Relaxed structures from a DFT study of the gas-phase reaction Ru(cyclo[CHCHCHCHN])(EtCp) + Si(OH)(NH2)3 → Ru(cyclo[CHCHCHCHN])(OSi(NH2)3) + EtCpH; second reactant: a molecular model of a silanol on nitride, surface modeled: silicon nitride, EtCpH: 1-ethylcyclopentadiene

They can include metastable forms and fragments. Learned potentials proposed many of the starting structures.

A free molecule (4 C, 10 H, 4 N, 1 O, 1 Ru and 1 Si atoms, singlet), relaxed in ωB97X-D3(BJ):
21
pbc="F F F"
Ru -0.641 -0.041 0.549
C -1.199 0.265 2.577
H -0.553 0.707 3.334
C -2.12 0.93 1.734
H -2.341 1.995 1.701
C -2.692 -0.097 0.895
H -3.466 0.015 0.136
N -2.205 -1.344 1.222
C -1.263 -1.13 2.205
H -0.729 -1.967 2.655
N 0.306 -1.025 -1.153
H 0.67 -1.949 -0.956
H -0.335 -1.105 -1.934
Si 1.458 0.354 -1.232
N 3.023 -0.336 -1.095
H 3.224 -0.959 -0.326
H 3.815 0.266 -1.266
N 1.412 1.206 -2.702
H 0.892 2.062 -2.797
H 1.939 0.956 -3.521
O 0.804 1.197 -0.026

The reactants' complex (11 C, 20 H, 4 N, 1 O, 1 Ru and 1 Si atoms, singlet), relaxed in ωB97X-D3(BJ):
38
pbc="F F F"
Ru 1.723 -0.622 0.737
C -0.385 -1.407 -3.29
H -1.421 -1.588 -3.618
H -0.022 -0.5 -3.8
H 0.233 -2.252 -3.633
C -0.308 -1.243 -1.769
H -0.693 -2.148 -1.271
H -0.946 -0.405 -1.451
C 1.094 -0.984 -1.295
C 2.07 -1.963 -0.913
H 1.905 -3.04 -0.874
C 3.29 -1.286 -0.586
H 4.216 -1.757 -0.259
C 3.078 0.117 -0.778
H 3.813 0.905 -0.616
C 1.728 0.301 -1.212
H 1.232 1.253 -1.405
C 2.221 -0.847 2.86
H 3.182 -1.173 3.253
C 1.089 -1.662 2.557
H 1.005 -2.742 2.67
C 0.071 -0.773 2.106
H -0.957 -0.986 1.814
N 0.524 0.532 2.121
C 1.829 0.493 2.573
H 2.399 1.41 2.703
N -2.76 1.162 1.733
H -3.711 1.013 2.035
H -2.172 1.431 2.508
Si -2.474 1.894 0.194
N -3.057 3.456 -0.202
H -4.041 3.65 -0.284
H -2.519 4.273 0.037
N -3.316 0.862 -0.885
H -3.316 -0.136 -0.751
H -3.439 1.12 -1.851
O -0.845 2.056 0.082
H -0.32 1.588 0.761
